Relaxed crystal structures

LaSb (Fm-3m), relaxed in LDA:
{"group": "Fm-3m", "cell": {"a": 6.401}, "sites": [["La", "4a", 0, 0, 0], ["Sb", "4b", 0.5, 0.5, 0.5]]}

La2HgSb4 (P-4m2), relaxed in r2SCAN+rVV10:
{"group": "P-4m2", "cell": {"a": 4.426, "c": 10.664}, "sites": [["La", "2g", 0, 0.5, 0.2563], ["Hg", "1a", 0, 0, 0], ["Sb", "1c", 0.5, 0.5, 0.5], ["Sb", "1d", 0, 0, 0.5], ["Sb", "2g", 0, 0.5, 0.8335]]}

SnSb3 (R3m), relaxed in r2SCAN+rVV10:
{"group": "R3m", "cell": {"a": 4.272, "c": 22.481}, "sites": [["Sn", "3a", 0, 0, 0.12], ["Sb", "3a", 0, 0, 0.3853], ["Sb", "3a", 0, 0, 0.6213], ["Sb", "3a", 0, 0, 0.8829]]}

Sb (R-3m), relaxed in r2SCAN+rVV10:
{"group": "R-3m", "cell": {"a": 4.328, "c": 11.339}, "sites": [["Sb", "6c", 0, 0, 0.2333]]}
